Relaxed structures: P-3m1 La2O2S(0001) on R-3m RbHoSe2(11-20)

8 cells of La2O2S(0001) on 2 of RbHoSe2(11-20), with [11-20] along [1-10-1]; the film is strained by +2.2% and −1.2% in the plane and −0.3% along its normal. The learned potential PET-MAD placed the film on the substrate, for up to three pairs of terminations. DFT then relaxed up to 6 Å on each side of the interface, with the rest of the substrate held and the rest of the film rigid, and the same atoms of each slab alone.

The interface (18 Ho, 48 La, 48 O, 18 Rb, 24 S and 36 Se atoms), relaxed in r2SCAN+rVV10:
192
Lattice="2.4111 7.8986 0 -12.0556 7.8986 0 0 0 51.84" pbc="T T F"
Rb -12.053 7.9 6.681
Rb -4.819 7.9 6.681
Se -7.4 5.41 6.932
Se -0.167 5.41 6.932
Se -9.47 10.384 6.934
Se -2.237 10.384 6.934
Ho -2.408 3.951 7.43
Ho -7.23 11.85 7.43
Ho -6.026 3.949 8.965
Rb -8.436 7.897 8.999
Rb -1.202 7.897 8.999
Ho -10.848 11.848 8.965
Se -1.141 2.296 9.184
Se -3.679 5.603 9.182
Se -5.964 10.195 9.184
Se -8.501 13.502 9.182
Se -7.238 5.49 11.212
Se -0.004 5.49 11.212
Se -9.638 10.306 11.212
Se -2.404 10.306 11.212
Ho -2.411 3.95 11.298
Rb -12.052 7.897 11.277
Rb -4.819 7.897 11.277
Ho -7.233 11.849 11.298
Se -1.206 2.397 13.34
Ho -6.028 3.949 13.34
Ho 1.206 3.949 13.34
Se -3.617 5.501 13.34
Rb -8.439 7.899 13.34
Rb -1.206 7.899 13.34
Se -6.028 10.296 13.34
Se -8.439 13.4 13.34
Rb 0 0 15.428
Ho -2.411 3.949 15.428
Se -7.233 5.501 15.428
Se 0 5.501 15.428
Rb -4.822 7.899 15.428
Se -9.645 10.296 15.428
Se -2.411 10.296 15.428
Ho -7.233 11.848 15.428
Se -1.206 2.397 17.516
Ho -6.028 3.949 17.516
Ho 1.206 3.949 17.516
Se -3.617 5.501 17.516
Rb -8.439 7.899 17.516
Rb -1.206 7.899 17.516
Se -6.028 10.296 17.516
Se -8.439 13.4 17.516
Rb -4.839 7.9 19.536
Ho -2.386 3.948 19.56
Se -7.25 5.5 19.59
Se 0.015 5.483 19.62
Rb -12.049 7.896 19.599
Se -2.393 10.301 19.572
Ho -7.25 11.862 19.575
Se -9.661 10.33 19.66
Se -3.635 5.556 21.596
Se -5.998 10.25 21.641
Se -1.169 2.395 21.72
Ho -5.989 3.953 21.691
Rb -1.179 7.92 21.69
Se -8.441 13.396 21.725
Rb -8.518 7.972 21.813
Ho 1.19 3.995 21.851
Rb -4.778 7.895 23.541
Ho -2.479 4.033 23.593
Se -7.222 5.552 23.626
Ho -7.07 11.781 23.642
Rb -12.011 7.899 23.676
Se -2.315 10.302 23.676
Se -0.167 5.568 23.774
Se -9.658 10.491 24.086
O -6.925 11.188 25.666
O -2.482 4.215 25.773
O 0.072 1.288 26.216
O -9.336 6.476 26.212
O -5.079 7.421 26.203
O -1.363 8.258 26.396
La -0.095 3.758 26.531
O 1.532 5.448 26.464
O -3.934 11.346 26.508
La -6.926 5.691 26.659
La -1.78 10.578 26.739
La -2.985 6.7 26.843
La -9.819 8.588 26.776
La 0.819 7.638 26.934
La -5.543 9.772 26.887
La -8.383 12.699 26.91
S -7.432 8.076 28.63
S -1.962 2.134 28.73
S -4.663 5.078 28.715
S -0.805 5.932 28.734
S -10.094 10.921 28.672
S -3.462 8.968 28.797
S -6.205 11.996 28.802
S -8.916 14.962 28.809
La 0.228 1.446 30.673
La -2.484 4.386 30.661
La 1.436 5.372 30.68
La -9.101 6.381 30.681
La -5.186 7.353 30.664
La -1.267 8.344 30.677
La -7.897 10.315 30.672
La -3.972 11.312 30.672
O -4.162 2.748 31.306
O -0.244 3.735 31.306
O -6.875 5.71 31.306
O -2.957 6.697 31.306
O 0.962 7.685 31.306
O -9.587 8.672 31.306
O -5.669 9.659 31.306
O -8.382 12.621 31.306
O 0.223 1.434 33.081
O -2.49 4.396 33.081
O 1.429 5.383 33.081
O -9.12 6.371 33.081
O -5.202 7.358 33.081
O -1.284 8.346 33.081
O -7.915 10.32 33.081
O -3.996 11.307 33.081
La -4.178 2.75 33.712
La -0.26 3.737 33.712
La -6.89 5.712 33.712
La -2.972 6.699 33.712
La 0.946 7.686 33.712
La -9.603 8.674 33.712
La -5.685 9.661 33.712
La -8.397 12.623 33.712
S -1.969 2.089 35.649
S -4.681 5.051 35.649
S -0.763 6.039 35.649
S -7.394 8.013 35.649
S -3.475 9.001 35.649
S -10.106 10.975 35.649
S -6.188 11.962 35.649
S -8.9 14.924 35.649
La 0.241 1.432 37.586
La -2.471 4.394 37.586
La 1.447 5.381 37.586
La -9.102 6.369 37.586
La -5.184 7.356 37.586
La -1.266 8.343 37.586
La -7.897 10.318 37.586
La -3.978 11.305 37.586
O -4.162 2.748 38.217
O -0.244 3.735 38.217
O -6.875 5.71 38.217
O -2.957 6.697 38.217
O 0.962 7.685 38.217
O -9.587 8.672 38.217
O -5.669 9.659 38.217
O -8.382 12.621 38.217
O 0.223 1.434 39.992
O -2.49 4.396 39.992
O 1.429 5.383 39.992
O -9.12 6.371 39.992
O -5.202 7.358 39.992
O -1.284 8.346 39.992
O -7.915 10.32 39.992
O -3.996 11.307 39.992
La -4.178 2.748 40.619
La -0.26 3.735 40.619
La -6.89 5.71 40.619
La -2.972 6.697 40.619
La 0.946 7.684 40.619
La -9.603 8.672 40.619
La -5.685 9.659 40.619
La -8.397 12.621 40.619
S -1.965 2.089 42.572
S -4.678 5.051 42.572
S -0.759 6.038 42.572
S -7.39 8.013 42.572
S -3.472 9.001 42.572
S -10.103 10.975 42.572
S -6.185 11.963 42.572
S -8.897 14.924 42.572
La 0.246 1.433 44.533
La -2.467 4.394 44.533
La 1.451 5.382 44.533
La -9.098 6.369 44.533
La -5.179 7.356 44.533
La -1.261 8.344 44.533
La -7.892 10.318 44.533
La -3.974 11.306 44.533
O -4.175 2.747 45.094
O -0.257 3.734 45.094
O -6.888 5.709 45.094
O -2.97 6.696 45.094
O 0.948 7.683 45.094
O -9.6 8.671 45.094
O -5.682 9.658 45.094
O -8.395 12.62 45.094

The strained slab of P-3m1 La2O2S(0001) alone (48 La, 48 O and 24 S atoms), relaxed in r2SCAN+rVV10:
120
Lattice="2.4111 7.8986 0 -12.0556 7.8986 0 0 0 32" pbc="T T F"
O 0.234 1.438 6.583
O -2.477 4.401 6.583
O 1.44 5.388 6.583
O -9.108 6.376 6.583
O -5.191 7.361 6.583
O -1.273 8.35 6.583
O -7.903 10.325 6.583
O -3.985 11.31 6.583
La -4.188 2.754 7.146
La -0.27 3.743 7.146
La -6.9 5.718 7.146
La -2.982 6.704 7.146
La 0.936 7.692 7.146
La -9.613 8.679 7.146
La -5.694 9.667 7.146
La -8.407 12.629 7.146
S -1.974 2.097 9.086
S -4.687 5.058 9.086
S -0.769 6.046 9.086
S -7.399 8.021 9.086
S -3.481 9.008 9.086
S -10.112 10.983 9.086
S -6.194 11.97 9.086
S -8.906 14.932 9.086
La 0.24 1.438 11.024
La -2.472 4.4 11.024
La 1.446 5.388 11.024
La -9.103 6.375 11.024
La -5.185 7.362 11.024
La -1.267 8.349 11.024
La -7.897 10.324 11.024
La -3.979 11.311 11.024
O -4.159 2.753 11.659
O -0.24 3.74 11.659
O -6.871 5.715 11.659
O -2.953 6.702 11.659
O 0.965 7.69 11.659
O -9.584 8.677 11.659
O -5.665 9.664 11.659
O -8.378 12.626 11.659
O 0.227 1.439 13.434
O -2.486 4.401 13.434
O 1.432 5.388 13.434
O -9.117 6.376 13.434
O -5.199 7.363 13.434
O -1.28 8.35 13.434
O -7.911 10.325 13.434
O -3.993 11.312 13.434
La -4.174 2.755 14.064
La -0.256 3.742 14.064
La -6.887 5.716 14.064
La -2.969 6.704 14.064
La 0.949 7.691 14.064
La -9.599 8.679 14.064
La -5.681 9.666 14.064
La -8.394 12.628 14.064
S -1.965 2.094 16.001
S -4.678 5.056 16.001
S -0.759 6.043 16.001
S -7.39 8.018 16.001
S -3.472 9.005 16.001
S -10.102 10.98 16.001
S -6.184 11.967 16.001
S -8.897 14.929 16.001
La 0.245 1.437 17.938
La -2.468 4.399 17.938
La 1.45 5.386 17.938
La -9.098 6.374 17.938
La -5.181 7.361 17.938
La -1.262 8.348 17.938
La -7.893 10.323 17.938
La -3.975 11.31 17.938
O -4.159 2.753 18.569
O -0.24 3.74 18.569
O -6.871 5.715 18.569
O -2.953 6.702 18.569
O 0.965 7.69 18.569
O -9.584 8.677 18.569
O -5.665 9.664 18.569
O -8.378 12.626 18.569
O 0.227 1.439 20.344
O -2.486 4.401 20.344
O 1.432 5.388 20.344
O -9.117 6.376 20.344
O -5.199 7.363 20.344
O -1.28 8.35 20.344
O -7.911 10.325 20.344
O -3.993 11.312 20.344
La -4.174 2.753 20.971
La -0.256 3.74 20.971
La -6.887 5.715 20.971
La -2.969 6.702 20.971
La 0.949 7.689 20.971
La -9.599 8.677 20.971
La -5.681 9.664 20.971
La -8.394 12.626 20.971
S -1.961 2.094 22.924
S -4.674 5.056 22.924
S -0.756 6.043 22.924
S -7.387 8.018 22.924
S -3.469 9.005 22.924
S -10.099 10.98 22.924
S -6.181 11.967 22.924
S -8.893 14.929 22.924
La 0.249 1.437 24.885
La -2.463 4.399 24.885
La 1.455 5.387 24.885
La -9.094 6.374 24.885
La -5.176 7.361 24.885
La -1.258 8.349 24.885
La -7.888 10.323 24.885
La -3.97 11.311 24.885
O -4.172 2.752 25.447
O -0.254 3.739 25.447
O -6.884 5.714 25.447
O -2.966 6.701 25.447
O 0.952 7.688 25.447
O -9.597 8.676 25.447
O -5.679 9.663 25.447
O -8.391 12.625 25.447
